Relaxed structures: amorphous SiO2/HfO2 with an oxide layer of 75% Gd and 25% Nd

Each slab has the added oxide between SiO2 below and HfO2 above. Learned potentials melted, quenched and relaxed it. DFT then relaxed only its middle, for up to 12 steps.

A slab (Gd6Hf24Nd2O108Si24), relaxed in r2SCAN:
164
Lattice="10.5 0 0 0 10.5 0 0 0 29" pbc="T T F"
O 5.676 0.878 5.198
O 5.989 3.707 5.33
O 4.788 8.552 5.414
O 7.83 5.786 5.606
O 5.156 6.067 5.961
Si 5.198 10.013 6.017
Si 5.959 2.256 6.08
Si 6.423 5.077 6.106
O -0.001 6.681 6.053
O 2.629 6.923 6.093
Si 4.192 7.309 6.32
O 2.158 2.069 6.475
O 1.403 4.589 6.47
Si 8.938 6.659 6.46
O 8.448 8.192 6.454
O 8.978 0.225 6.689
O 7.445 2.252 6.704
O 3.774 10.405 6.686
Si 1.363 6.176 6.793
O 10.113 2.678 6.996
O 6.44 9.789 7.038
O 4.737 2.256 7.18
Si 1.163 3.161 7.156
Si 8.029 9.513 7.246
Si 3.377 1.341 7.27
Si 8.837 1.728 7.301
O 6.666 4.734 7.7
O 4.245 7.67 7.918
O 8.926 6.031 7.971
O 1.363 6.406 8.421
O 6.693 7.176 8.541
O 1.645 3.34 8.712
Si 7.486 5.762 8.655
O 2.813 1.052 8.768
O 8.643 1.626 8.908
O 8.263 9.516 8.857
Si 5.213 7.354 9.158
Si 2.042 2.138 9.717
Si 8.371 0.286 9.83
O 4.903 6.006 10.02
Si 0.992 6.827 9.976
O 9.988 7.525 10.069
O 7.438 5.217 10.165
O 5.214 8.654 10.171
O 0.796 1.454 10.399
O 6.925 0.284 10.61
O 1.953 8.04 10.595
O 5.545 3.508 10.799
O 3.014 2.811 10.86
Si 5.973 5.072 10.877
O 1.185 5.58 10.968
O 9.397 10.072 10.959
O 7.537 8.232 11.143
Si 6.364 9.326 11.089
Si 9.176 8.341 11.213
Si 4.393 2.835 11.717
O 3.366 9.747 12.038
Si 2.332 8.456 12.128
O 4.832 1.36 12.183
Gd 0.452 0.736 12.337
O 5.967 5.574 12.389
Gd 2.217 4.904 12.685
O 9.516 7.878 12.669
O 5.789 9.49 12.682
Si 4.455 0.007 12.934
O 3.024 7.17 12.886
O 4.124 3.749 13.018
O 1.177 9.249 12.954
O 1.246 2.762 13.12
O 7.56 2.641 13.59
Gd 5.263 7.236 13.733
O 9.283 0.552 13.882
Gd 6.3 4.262 14.303
O 4.15 0.194 14.517
O 7.173 6.323 14.52
Si 8.6 1.895 14.552
Si 0.929 2.939 14.688
Nd 9.861 8.783 14.659
O 9.85 2.884 14.963
O 1.429 4.517 14.986
O 4.632 5.667 15.272
O 10.232 6.502 15.416
O 1.687 1.87 15.619
O 4.766 8.342 15.647
O 7.815 1.468 15.92
O 1.114 9.57 15.877
Nd 6.364 10.117 16.015
Hf 2.706 0.081 16.125
O 8.008 8.446 16.094
O 7.755 4.247 16.193
Si 0.889 5.609 16.157
Hf 8.187 6.172 16.17
O 2.155 6.553 16.643
Hf 4.289 6.822 16.794
O 0.179 4.763 17.347
O 6.593 6.581 17.519
O 5.842 1.428 17.617
O 2.986 1.349 17.721
Hf 7.637 2.684 17.716
O 2.912 9.354 17.721
O 9.399 6.882 17.865
O 9.509 2.018 17.985
Gd 1.063 2.717 17.958
O 5.969 3.957 18.014
O 2.906 4.063 17.984
Gd 0.891 8.302 17.988
O 6.272 9.328 18.038
O 9.535 9.584 18.123
Hf 4.412 2.774 18.447
Hf 7.941 8.245 18.422
O 4.309 6.414 18.803
O 8.129 4.244 19.326
Hf 6.269 5.479 19.332
Hf 9.781 5.528 19.408
O 1.091 6.574 19.381
Hf 2.762 0.023 19.501
Hf 6.043 0.181 19.532
Hf 9.528 0.545 19.47
O 0.978 1.204 19.512
O 7.646 1.489 19.477
Hf 2.668 5.355 19.516
O 7.86 6.727 19.817
O 4.406 1.432 19.879
O 0.891 4.114 19.909
O 1.186 9.251 19.944
O 4.476 4.169 20.017
O 4.445 9.406 20.014
O 7.889 9.502 20.02
O 2.711 0.047 21.581
O 6.211 0.05 21.582
O 9.704 0.051 21.582
O 2.712 5.296 21.58
O 6.21 5.3 21.58
O 9.703 5.301 21.581
O 2.716 2.771 21.772
O 6.216 2.773 21.778
O 9.715 2.775 21.778
O 2.717 8.021 21.773
O 6.217 8.024 21.778
O 9.714 8.025 21.778
Hf 0.966 3.887 22.064
Hf 4.466 3.888 22.065
Hf 7.964 3.89 22.067
Hf 0.966 9.137 22.065
Hf 4.467 9.138 22.066
Hf 7.965 9.141 22.069
Hf 2.716 1.302 23.165
Hf 6.216 1.303 23.167
Hf 9.715 1.304 23.167
Hf 2.716 6.551 23.163
Hf 6.216 6.551 23.166
Hf 9.715 6.554 23.166
O 0.962 0.008 23.534
O 4.466 0.008 23.537
O 7.961 0.011 23.542
O 0.962 5.258 23.532
O 4.465 5.257 23.536
O 7.961 5.261 23.539
O 0.968 2.449 23.591
O 4.464 2.45 23.592
O 7.967 2.453 23.593
O 0.968 7.699 23.59
O 4.465 7.699 23.592
O 7.967 7.702 23.594

A slab (Gd6Hf24Nd2O108Si24), relaxed in r2SCAN:
164
Lattice="10.5 0 0 0 10.5 0 0 0 29" pbc="T T F"
O 1.223 1.496 5.123
O 0.797 4.043 5.116
O 8.543 4.627 5.092
O 10.306 6.548 5.114
O 3.434 2.932 5.407
O 5.775 4.204 5.353
O 0.224 9.252 5.452
Si 10.056 5 5.596
Si 1.808 2.898 5.732
Si 1.114 0.074 5.904
Si 7.151 4.893 5.916
O 6.842 6.506 5.948
O 2.092 7.518 5.944
Si 0.482 7.724 5.996
O 2.669 10.062 5.957
Si 4.738 3.371 6.31
O 4.549 8.046 6.254
Si 3.081 8.616 6.592
Si 5.918 7.465 6.885
O 5.706 2.26 7.08
O 10.038 4.964 7.227
O 0.391 0.531 7.272
O 1.788 3.089 7.369
O 7.397 4.171 7.362
O 6.677 8.809 7.367
O 8.363 1.619 7.457
O 4.088 4.281 7.506
O 0.072 7.45 7.571
Si 7.131 2.637 7.847
Si 9.507 0.617 8.08
Si 2.647 4.184 8.242
O 1.87 5.605 8.231
O 5.611 6.534 8.177
O 2.691 8.867 8.157
O 8.942 9.605 8.184
Si 0.286 5.98 8.252
Si 7.537 9.067 8.712
O 4.104 0.508 9.27
O 6.844 2.701 9.435
Si 3.367 9.535 9.483
O 6.871 10.352 9.476
O 9.701 1.129 9.591
Si 6.376 6.517 9.602
O 7.422 7.771 9.666
O 2.893 3.677 9.763
O 7.432 5.29 9.764
O 10.354 5.907 9.818
O 4.784 8.912 10.091
Si 5.42 10.479 10.187
Si 7.4 3.84 10.427
O 5.241 6.198 10.739
O 2.324 9.558 10.707
O 8.89 3.405 10.847
Si 9.814 2.058 10.871
O 0.854 2.503 10.873
Si 2.11 3.462 11.159
Si 0.431 6.09 11.338
O 1.071 7.539 11.521
O 5.511 0.768 11.567
O 6.374 3.996 11.711
O 1.636 4.963 11.661
Si 5.728 5.538 12.131
Si 2.128 8.653 12.061
O 9.353 1.277 12.23
O 2.92 2.793 12.388
O 9.961 5.787 12.573
O 6.833 6.4 12.829
O 3.396 7.972 12.799
Gd 5.034 2.284 12.981
O 4.639 4.958 13.215
O 1.577 9.647 13.236
O 0.123 3.111 13.461
Si 9.299 2.149 13.638
Gd 1.517 1.208 13.912
Gd 8.346 5.293 13.888
O 7.984 3.01 13.996
Gd 1.353 4.873 14.152
O 3.873 1.044 14.355
O 9.815 1.226 14.877
Si 4.654 4.949 14.887
O 1.224 7.096 14.885
Nd 3.068 8.542 14.932
O 8.372 7.22 15.195
O 4.943 3.366 15.259
O 3.215 5.442 15.373
O 9.999 4.973 15.519
O 5.911 5.805 15.497
O 1.927 2.851 15.574
Hf 3.536 1.885 16.137
Hf 10.233 7.063 16.08
O 2.284 0.072 16.181
Hf 6.785 7.584 16.286
O 5.117 8.697 16.331
Gd 9.696 2.847 16.521
O 10.124 8.924 16.684
O 7.36 9.374 17.518
O 7.765 2.632 17.685
O 3.912 3.194 17.733
O 7.303 6.367 17.746
Nd 5.934 4.373 17.781
O 0.568 6.402 17.784
O 4.035 0.752 17.898
Gd 2.25 4.765 18.008
O 4.182 5.96 18.008
O 0.252 0.912 18.072
O 0.437 3.549 18.078
Hf 2.048 10.175 18.201
Hf 5.424 9.708 18.289
Hf 9.343 9.776 18.278
O 3.522 8.78 18.632
O 0.76 8.959 19.072
O 8.969 8.218 19.437
O 5.855 8.222 19.516
Hf 4.028 2.09 19.576
Hf 0.535 2.308 19.631
Hf 4.112 7.047 19.587
Hf 0.262 7.086 19.623
Hf 7.654 2.093 19.661
O 5.8 3.058 19.659
Hf 7.475 6.92 19.681
O 2.356 3.275 19.815
O 5.678 0.487 19.909
O 8.892 0.456 19.934
O 2.259 0.71 19.937
O 2.184 6.189 19.962
O 9.244 3.071 20.076
O 5.769 5.768 20.092
O 9.186 5.85 20.117
O 0.44 1.738 21.715
O 3.946 1.735 21.71
O 7.451 1.735 21.71
O 0.449 6.99 21.724
O 3.955 6.99 21.715
O 7.45 6.988 21.719
O 0.447 4.464 21.913
O 3.95 4.461 21.901
O 7.449 4.46 21.91
O 0.445 9.71 21.916
O 3.946 9.71 21.909
O 7.449 9.707 21.911
Hf 2.196 0.327 22.198
Hf 5.698 0.323 22.192
Hf 9.195 0.327 22.199
Hf 2.2 5.58 22.199
Hf 5.7 5.579 22.198
Hf 9.197 5.58 22.205
Hf 0.446 2.992 23.299
Hf 3.948 2.992 23.292
Hf 7.446 2.987 23.296
Hf 0.447 8.243 23.309
Hf 3.948 8.241 23.302
Hf 7.447 8.24 23.306
O 2.195 1.7 23.666
O 5.698 1.696 23.662
O 9.193 1.697 23.672
O 2.201 4.14 23.721
O 5.695 4.138 23.722
O 9.195 4.139 23.729
O 2.206 6.948 23.674
O 5.699 6.946 23.675
O 9.197 6.947 23.681
O 2.197 9.391 23.73
O 5.697 9.389 23.725
O 9.195 9.391 23.733

A slab (Gd6Hf24Nd2O108Si24), relaxed in r2SCAN:
164
Lattice="10.5 0 0 0 10.5 0 0 0 29" pbc="T T F"
O 4.267 8.167 5.101
O 4.216 2.88 5.229
O 5.078 5.465 5.154
O 3.462 0.288 5.344
O 9.48 2.924 5.541
O 1.594 2.156 5.623
O 6.843 3.628 5.593
O 1.657 8.867 5.74
Si 5.203 6.975 5.78
Si 3.172 1.799 5.9
Si 5.261 3.991 5.854
O 6.788 7.422 5.882
Si 3.259 9.254 5.851
O 10.28 0.239 5.976
O 8.656 5.58 6.064
O 9.494 8.159 6.112
Si 0.085 1.847 6.172
Si 8.335 3.964 6.168
Si 8.275 7.118 6.544
Si 0.212 9.227 6.463
O 4.516 6.729 7.22
O 3.715 9.208 7.422
O 3.427 1.845 7.511
O 4.916 3.97 7.467
O 8.313 3.641 7.748
O 0.013 2.103 7.774
O 0.502 9.185 8.082
O 8.092 7.309 8.164
Si 3.869 7.798 8.219
Si 4.4 2.756 8.44
Si 9.313 2.744 8.642
O 2.362 7.375 8.647
O 5.733 1.923 8.835
Si 1.046 8.125 9.16
O 8.325 1.662 9.376
O 10.319 7.137 9.547
O 3.658 3.391 9.692
Si 8.688 7.173 9.688
O 4.689 7.711 9.662
O 9.934 3.676 9.793
Si 6.869 2.04 10.002
O 8.185 5.806 10.356
O 1.573 8.925 10.462
O 1.465 2.348 10.681
O 6.902 3.518 10.691
O 8.301 8.384 10.753
Si 2.991 2.719 10.996
O 6.377 0.901 11.066
Si 0.237 3.296 11.123
O 3.195 6.016 11.062
Si 4.574 6.857 11.068
O 3.737 1.325 11.31
Si 7.222 4.981 11.396
O 5.787 5.819 11.372
O 0.761 4.672 11.805
Si 1.298 8.487 11.976
Si 5.124 1.077 12.077
O 9.867 2.473 12.195
O 3.089 3.788 12.203
Si 2.198 5.415 12.223
O 1.223 6.913 12.262
Si 8.633 8.807 12.31
O 10.31 9.063 12.327
O 4.478 7.831 12.385
O 7.862 4.888 12.864
O 2.349 9.305 12.926
O 4.944 10.249 13.031
O 5.514 2.196 13.145
O 8.182 10.142 13.052
O 8.348 7.626 13.39
Si 3.927 9.002 13.375
Gd 9.907 6.041 13.745
Si 10.015 2.493 13.815
O 2.558 5.501 13.824
Nd 4.54 4.108 14.158
O 0.76 1.59 14.389
O 8.576 2.093 14.417
O 10.442 3.961 14.376
Gd 6.825 0.797 14.466
Gd 0.031 9.92 14.462
O 0.534 7.795 14.812
O 3.867 8.728 14.952
O 3.341 2.98 15.665
O 4.66 5.816 15.717
Nd 2.429 6.932 15.67
O 6.067 2.521 15.764
O 8.876 5.869 15.839
Gd 7.777 7.929 15.775
Gd 8.065 3.76 15.929
O 6.242 9.729 15.876
Hf 1.341 3.288 15.964
O 9.136 9.624 15.983
O 10.022 2.67 16.545
O 1.104 5.167 16.641
Hf 4.801 2.655 17.293
Hf 4.934 9.353 17.251
O 6.205 7.59 17.424
O 6.28 4.413 17.45
O 4.116 0.727 17.61
Hf 4.969 5.938 17.693
O 3.652 7.661 17.673
O 8.702 7.627 17.828
O 1.711 2.536 17.865
O 3.775 4.297 17.948
Hf 9.906 5.853 17.905
O 8.587 0.958 17.987
O 8.674 4.16 17.995
O 1.751 9.575 17.993
Gd 9.98 9.552 18.087
Hf 10.033 2.482 18.496
O 0.667 7.27 18.56
O 6.133 9.638 18.877
O 6.1 2.377 18.955
Hf 2.384 0.715 19.118
O 0.379 4.368 19.107
O 0.418 0.859 19.274
Hf 2.328 4.162 19.348
Hf 7.208 4.253 19.348
Hf 7.313 7.705 19.302
Hf 2.384 7.898 19.28
Hf 7.277 0.76 19.399
O 6.074 6.013 19.477
O 3.134 6.031 19.78
O 8.602 6.005 19.772
O 3.266 2.462 19.89
O 8.515 2.565 19.948
O 8.511 9.439 19.864
O 3.372 9.568 19.899
O 2.112 0.758 21.485
O 7.362 0.755 21.486
O 2.112 4.256 21.487
O 7.359 4.257 21.487
O 2.111 7.757 21.485
O 7.362 7.753 21.485
O 4.639 0.757 21.686
O 9.892 0.754 21.685
O 4.639 4.26 21.686
O 9.889 4.251 21.686
O 4.64 7.757 21.684
O 9.89 7.754 21.683
Hf 3.529 2.508 21.97
Hf 8.778 2.502 21.971
Hf 3.528 6.009 21.971
Hf 8.779 6.003 21.97
Hf 3.529 9.506 21.97
Hf 8.78 9.505 21.97
Hf 0.868 0.752 23.073
Hf 6.114 0.755 23.073
Hf 0.865 4.252 23.073
Hf 6.114 4.257 23.074
Hf 0.864 7.753 23.072
Hf 6.117 7.755 23.072
O 2.163 2.504 23.443
O 7.409 2.505 23.442
O 2.163 6.007 23.444
O 7.413 6.008 23.445
O 2.163 9.504 23.443
O 7.412 9.508 23.442
O 4.969 2.509 23.498
O 10.222 2.502 23.498
O 4.972 6.009 23.497
O 10.222 6.003 23.495
O 4.971 9.505 23.497
O 10.222 9.503 23.497

A slab (Gd6Hf24Nd2O108Si24), relaxed in r2SCAN:
164
Lattice="10.5 0 0 0 10.5 0 0 0 29" pbc="T T F"
O 6.141 0.869 5.104
O 4.824 8.987 5.225
O 6.362 3.542 5.33
O 5.346 5.989 5.282
O 8.602 1.873 5.391
O 3.577 0.885 5.724
Si 7.016 2.098 5.731
Si 4.957 0.007 5.832
O 0.947 1.643 5.865
O 10.083 3.88 5.854
O 9.335 6.486 5.915
Si 5.143 7.518 5.892
O 1.465 5.712 5.958
Si 9.977 2.309 6.2
Si 5.979 4.816 6.26
Si 10.425 5.354 6.41
O 6.708 7.78 6.372
Si 2.174 0.802 6.545
O 1.809 9.721 6.516
Si 7.979 6.825 6.79
O 3.753 7.246 6.755
O 7.331 5.355 6.979
Si 2.366 6.455 7.109
O 6.782 2.084 7.343
O 5.356 10.391 7.429
O 5.014 4.557 7.541
O 9.706 1.882 7.746
O 1.222 7.476 7.654
Si 1.21 9.049 7.864
O 10.347 5.186 8.025
O 2.41 1.189 8.141
O 8.545 7.534 8.11
O 10.334 9.829 8.139
Si 6.513 0.741 8.2
O 2.702 5.34 8.236
O 7.905 10.429 8.219
Si 9.359 0.531 8.58
Si 4.13 4.897 8.857
Si 9.571 6.434 8.953
O 2.103 9.336 9.219
O 4.919 6.186 9.486
Si 2.463 0.405 9.596
O 6.248 1.178 9.707
O 0.053 7.267 9.887
O 8.63 5.536 9.97
O 3.99 3.871 10.085
O 9.274 0.738 10.178
O 3.762 0.461 10.456
O 1.298 0.915 10.681
Si 5.085 6.88 10.938
O 6.553 7.56 11.072
O 9.963 3.506 11.339
Si 9.13 4.88 11.333
O 3.816 7.761 11.275
Nd 1.638 7.339 11.392
Si 8.628 0.584 11.606
Gd 5.325 1.123 11.623
Si 3.901 4.386 11.649
O 2.444 5.044 11.939
O 7.496 9.929 11.857
O 5.041 5.549 12.018
O 7.734 1.871 12.077
Si 1.088 0.648 12.254
O 7.805 4.547 12.301
O 10.132 5.816 12.282
Si 7.14 8.384 12.347
O 4.225 3.055 12.473
O 9.943 0.426 12.63
O 1.828 9.712 12.637
Gd 0.806 3.908 12.98
O 8.496 7.808 12.986
Si 7.923 3.131 13.083
O 1.584 1.793 13.288
O 5.967 8.287 13.446
O 4.639 0.592 13.762
O 1.104 7.604 13.814
O 9.22 2.905 14.043
O 6.58 3.058 14.047
Hf 9.704 6.739 14.15
Si 1.855 9.032 14.154
Gd 5.943 5.997 14.434
Gd 3.658 2.341 14.465
O 0.262 5.037 14.855
O 7.376 0.661 15.043
O 8.146 5.594 14.978
O 3.142 8.798 15.078
O 0.853 9.893 15.091
O 4.165 4.78 15.237
Gd 9.621 0.702 15.284
Si 6.751 2.119 15.426
Nd 5.409 9.632 15.351
O 9.523 7.846 15.839
O 6.398 7.57 15.869
Hf 9.302 4.098 15.961
O 5.267 1.996 16.076
O 2.277 2.901 16.245
O 7.713 2.956 16.368
O 10.272 2.351 16.49
Hf 3.054 4.651 16.85
Gd 0.999 8.332 16.875
Hf 7.915 7.05 17.025
O 9.473 5.487 17.36
O 6.755 5.509 17.514
O 2.648 6.57 17.465
O 0.008 10.409 17.64
O 6.053 0.13 17.706
Hf 1.207 2.095 17.827
O 3.094 1.114 17.979
O 4.227 3.839 18.118
Hf 5.15 1.984 18.179
O 0.958 3.928 18.446
O 7.32 8.199 18.474
O 10.071 7.716 18.607
O 1.928 8.808 18.93
O 6.58 2.996 18.977
Hf 10.239 5.659 19.159
Hf 6.473 4.898 19.29
Hf 3.215 7.149 19.341
O 4.478 8.803 19.355
Hf 10.169 9.647 19.438
Hf 6.466 9.657 19.361
Hf 3.098 10.351 19.493
O 1.205 0.672 19.844
O 8.381 10.411 19.826
O 4.905 0.801 19.9
O 8.354 5.598 19.868
O 4.825 6.022 19.851
O 1.504 6.209 19.938
O 3.103 2.288 21.513
O 6.611 2.285 21.512
O 10.109 2.286 21.515
O 3.103 7.537 21.51
O 6.611 7.535 21.508
O 10.108 7.535 21.51
O 3.111 5.011 21.705
O 6.613 5.009 21.7
O 10.114 5.007 21.706
O 3.111 10.262 21.704
O 6.612 10.26 21.706
O 10.112 10.259 21.705
Hf 1.361 0.88 21.998
Hf 4.862 0.877 21.996
Hf 8.363 0.877 21.997
Hf 1.361 6.128 21.996
Hf 4.863 6.127 21.991
Hf 8.363 6.126 21.993
Hf 3.111 3.545 23.096
Hf 6.613 3.543 23.093
Hf 10.112 3.542 23.099
Hf 3.11 8.794 23.094
Hf 6.612 8.79 23.093
Hf 10.111 8.79 23.095
O 8.362 2.25 23.468
O 1.36 2.252 23.47
O 4.86 2.253 23.464
O 1.364 4.694 23.526
O 4.864 4.693 23.52
O 8.36 4.692 23.522
O 1.359 7.502 23.466
O 4.861 7.501 23.459
O 8.361 7.498 23.462
O 1.362 9.943 23.524
O 4.861 9.941 23.523
O 8.362 9.94 23.524

A slab (Gd6Hf24Nd2O108Si24), relaxed in r2SCAN:
164
Lattice="10.5 0 0 0 10.5 0 0 0 29" pbc="T T F"
O 1.266 4.502 5.066
O 9.204 5.132 5.243
O 0.423 7.21 5.175
O 2.024 1.841 5.392
O 6.231 4.824 5.431
O 7.524 7.031 5.5
O 1.295 9.807 5.46
Si 0.225 5.643 5.631
O 9.134 9.117 5.615
O 6.347 9.361 5.581
O 3.734 3.728 5.775
Si 7.704 5.474 5.838
Si 2.143 3.384 5.895
Si 0.193 8.676 5.9
O 3.873 10.435 5.984
Si 2.305 0.413 6.125
Si 7.675 8.526 6.062
Si 4.957 4.532 6.46
Si 5.14 9.681 6.657
O 4.251 5.845 7.098
O 0.579 5.734 7.225
O 1.551 3.405 7.437
O 7.866 5.01 7.386
O 4.654 8.32 7.396
O 0.396 8.59 7.491
O 2.048 0.667 7.709
O 5.615 3.677 7.677
O 7.579 8.41 7.687
O 5.914 10.472 7.858
O 7.849 2.363 8.126
Si 7.139 3.821 8.206
Si 4.088 7.032 8.186
Si 1.022 4.642 8.349
O 2.556 7.418 8.536
Si 7.001 9.549 8.681
Si 1.189 8.236 8.839
O 8.368 10.377 8.873
Si 1.267 0.753 9.158
O 10.168 4.331 9.214
Si 8.526 1.401 9.287
O 10.229 1.425 9.329
O 2.171 4.952 9.438
O 4.901 6.674 9.518
O 1.295 9.674 9.642
O 7.482 4.265 9.732
O 0.38 7.271 9.805
O 2.321 1.601 10.061
O 6.597 8.932 10.088
Si 8.982 4.532 10.322
O 7.356 1.546 10.504
O 8.9 6.096 10.843
Si 2.253 5.091 11.048
Si 4.826 6.509 11.147
Si 10.326 6.759 11.201
O 4.663 1.963 11.402
Si 3.001 2.046 11.477
O 3.257 6.237 11.483
Si 6.21 1.422 11.679
O 2.58 3.651 11.705
O 9.2 3.691 11.658
O 5.75 5.366 11.691
O 0.828 5.553 11.72
Si 6.367 8.901 11.688
O 5.099 7.936 11.887
O 6.002 10.394 12.152
O 10.186 7.943 12.287
O 7.61 8.37 12.553
O 2.15 1.365 12.658
O 9.323 1.071 12.849
O 6.861 2.173 12.995
Gd 7.286 4.635 12.975
Nd 0.432 3.332 13.391
Si 8.901 7.82 13.378
Gd 0.576 10.327 13.497
O 8.706 6.265 13.763
Si 8.275 1.745 13.852
O 8.825 3.249 14.288
O 9.41 8.813 14.528
O 6.188 4.402 14.781
O 0.422 1.533 14.988
O 1.89 9.719 15.006
O 0.643 4.945 15.155
O 8.053 0.968 15.271
O 3.335 3.263 15.999
Gd 8.88 5.489 16.008
O 7.169 7.044 16.074
Gd 2.312 1.192 16.378
Hf 6.043 3.411 16.44
Nd 8.078 9.092 16.545
Hf 9.516 1.956 16.613
Hf 1.947 4.463 16.617
Gd 1.303 8.32 16.556
O 8.014 3.447 16.733
O 0.76 2.9 17.037
Gd 5.276 7.071 17.048
O 9.784 7.364 17.028
O 2.741 6.593 17.13
O 9.87 10.489 17.323
O 5.688 1.719 17.461
O 2.65 9.763 17.478
O 5.582 4.877 17.645
O 5.961 9.186 17.73
O 9.622 5.112 18.19
O 9.169 1.954 18.646
O 2.322 4.616 18.614
O 2.535 1.483 18.718
O 1.08 8.127 18.901
Hf 9.729 6.992 19.042
O 8.586 8.687 19.028
O 6.056 6.985 19.086
Hf 2.491 6.587 19.299
Hf 9.378 0.052 19.356
Hf 5.854 1.727 19.393
Hf 2.526 10.03 19.393
O 3.776 8.283 19.491
O 7.176 3.25 19.596
Hf 9.23 3.794 19.639
Hf 5.957 4.955 19.645
Hf 5.737 8.856 19.638
O 4.549 3.142 19.83
Hf 2.418 3.097 19.86
O 0.693 0.172 20.133
O 4.461 0.222 20.062
O 7.413 0.386 20.055
O 7.96 5.638 20.115
O 0.508 3.09 20.16
O 4.119 5.724 20.186
O 0.687 6.019 20.158
O 2.448 4.358 21.733
O 5.951 4.35 21.736
O 9.448 4.353 21.733
O 2.443 9.604 21.732
O 5.949 9.601 21.738
O 9.439 9.604 21.736
O 2.448 1.629 21.934
O 5.948 1.625 21.941
O 9.446 1.629 21.937
O 2.446 6.881 21.918
O 5.945 6.875 21.926
O 9.443 6.878 21.922
Hf 0.695 0.514 22.222
Hf 4.196 0.514 22.228
Hf 7.697 0.512 22.229
Hf 0.694 5.763 22.211
Hf 4.194 5.761 22.216
Hf 7.695 5.759 22.216
Hf 2.448 3.1 23.319
Hf 5.95 3.097 23.323
Hf 9.45 3.1 23.321
Hf 2.444 8.345 23.312
Hf 5.946 8.342 23.316
Hf 9.444 8.343 23.315
O 0.699 1.948 23.75
O 0.697 4.389 23.684
O 4.195 4.388 23.688
O 7.7 4.387 23.691
O 0.696 7.193 23.738
O 4.192 7.193 23.742
O 7.695 7.191 23.743
O 0.691 9.634 23.687
O 4.191 9.633 23.69
O 7.693 9.631 23.696
O 4.197 1.948 23.755
O 7.699 1.946 23.757

A slab (Gd6Hf24Nd2O108Si24), relaxed in r2SCAN:
164
Lattice="10.5 0 0 0 10.5 0 0 0 29" pbc="T T F"
O 4.432 2.27 5.079
O 1.666 3.479 5.196
O 6.175 0.134 5.364
O 9.395 3.806 5.423
O 7.003 2.709 5.497
O 8.606 9.774 5.748
Si 5.783 1.675 5.806
Si 3.135 2.977 5.812
O 7.207 5.324 6.039
O 6.801 7.912 6.021
Si 0.353 3.848 6.147
Si 7.929 3.869 6.149
O 0.163 8.031 6.071
Si 7.053 9.508 6.19
O 0.58 0.2 6.304
O 3.737 4.37 6.377
O 2.503 6.864 6.523
Si 10.016 9.482 6.487
O 2.725 1.775 6.817
O 0.433 5.36 6.764
Si 6.63 6.561 6.926
Si 0.928 6.899 6.977
Si 3.577 5.791 7.123
O 5.041 6.431 7.214
Si 1.262 1.297 7.307
O 0.365 2.667 7.294
O 5.627 1.62 7.44
O 8.175 3.65 7.736
O 6.676 9.743 7.763
O 9.646 9.429 8.055
O 7.392 6.573 8.37
Si 6.426 0.661 8.498
O 0.65 7.372 8.532
O 2.892 5.455 8.554
O 1.536 0.612 8.736
O 7.923 1.244 8.761
Si 8.108 2.808 9.134
Si 10.227 8.536 9.265
O 0.538 5.215 9.798
O 5.707 0.595 9.926
Si 7.846 6.762 9.871
O 9.463 3.062 9.994
Si 2.144 5.396 10.008
O 6.805 3.024 10.134
O 9.008 7.861 10.073
Si 1.749 10.491 10.237
O 8.405 5.326 10.251
O 0.439 9.503 10.362
Si 9.785 4.56 10.541
O 2.898 9.396 10.732
O 2.467 4.044 10.82
O 6.588 7.14 10.787
Si 5.844 1.932 10.875
O 2.487 6.738 10.873
O 4.378 2.497 10.971
O 1.946 1.337 11.118
Si 2.885 2.65 11.534
Si 2.926 8.066 11.727
O 9.931 4.749 12.122
Si 6.142 7.898 12.118
O 6.71 9.427 12.107
O 4.502 7.748 12.225
O 6.386 1.49 12.352
O 2.861 2.714 13.105
Si 6.197 0.08 13.155
O 2.182 8.23 13.152
O 6.655 7.294 13.523
Si 9.956 4.255 13.63
O 9.706 2.653 13.697
O 4.741 10.199 13.706
O 0.963 4.542 14.175
O 7.106 0.081 14.53
Gd 1.459 2.292 14.632
O 9.004 5.138 14.649
Gd 4.59 7.192 14.715
Nd 8.299 8.538 14.953
O 9.88 10.259 14.955
O 5.278 5.024 15.114
Gd 1.318 9.117 15.057
O 2.329 0.465 15.345
Gd 8.659 1.598 15.336
Nd 4.425 0.352 15.828
O 2.989 5.693 15.835
O 3.3 3.019 16.041
Si 4.058 4.485 16.045
Gd 7.344 5.171 16.01
O 10.258 7.581 16.016
O 3.358 8.498 16.039
O 6.85 2.906 16.128
Gd 0.721 5.438 16.098
O 6.512 7.554 16.099
O 10.318 2.959 16.253
O 4.667 4.32 17.608
O 8.371 9.203 17.683
O 8.319 6.633 17.84
O 1.299 9.289 17.755
O 5.036 9.488 17.755
O 8.435 1.483 17.861
O 1.426 4.143 17.91
O 8.417 4.059 17.878
O 1.411 6.788 17.947
O 1.449 1.606 18.049
O 4.879 1.662 17.958
O 4.829 6.924 18.026
Hf 3.123 8.128 18.044
Hf 6.745 2.742 18.122
Hf 6.609 8.062 18.131
Hf 10.12 8.066 18.098
Hf 10.19 2.841 18.233
Hf 3.089 2.84 18.28
Hf 1.37 0.13 19.396
Hf 8.402 0.106 19.397
Hf 4.945 0.193 19.432
O 6.524 4.299 19.442
Hf 8.378 5.409 19.445
Hf 4.844 5.506 19.436
Hf 1.421 5.464 19.491
O 3.166 9.562 19.485
O 6.679 9.517 19.636
O 10.112 9.514 19.581
O 3.185 4.274 19.7
O 10.155 4.317 19.668
O 6.69 1.525 19.844
O 10.102 6.829 19.816
O 3.189 1.543 19.9
O 10.118 1.513 19.873
O 3.101 6.821 19.885
O 6.657 6.802 19.861
O 1.394 0.387 21.533
O 4.895 0.391 21.533
O 8.402 0.386 21.534
O 1.393 5.636 21.534
O 4.892 5.639 21.532
O 8.401 5.638 21.534
O 1.393 2.915 21.729
O 4.89 2.918 21.726
O 8.391 2.915 21.731
O 1.39 8.165 21.733
O 4.89 8.166 21.73
O 8.387 8.164 21.732
Hf 3.141 1.803 22.017
Hf 6.64 1.805 22.018
Hf 10.142 1.802 22.017
Hf 3.139 7.054 22.018
Hf 6.638 7.053 22.02
Hf 10.139 7.052 22.02
Hf 1.393 4.388 23.118
Hf 4.891 4.389 23.117
Hf 8.394 4.388 23.118
Hf 1.391 9.639 23.119
Hf 4.891 9.639 23.118
Hf 8.391 9.638 23.119
O 3.14 0.434 23.489
O 6.643 0.433 23.488
O 10.143 0.432 23.491
O 3.143 3.243 23.543
O 6.639 3.244 23.542
O 10.142 3.242 23.541
O 3.141 5.684 23.491
O 6.642 5.683 23.489
O 10.143 5.683 23.493
O 3.141 8.494 23.544
O 6.636 8.492 23.546
O 10.138 8.492 23.543
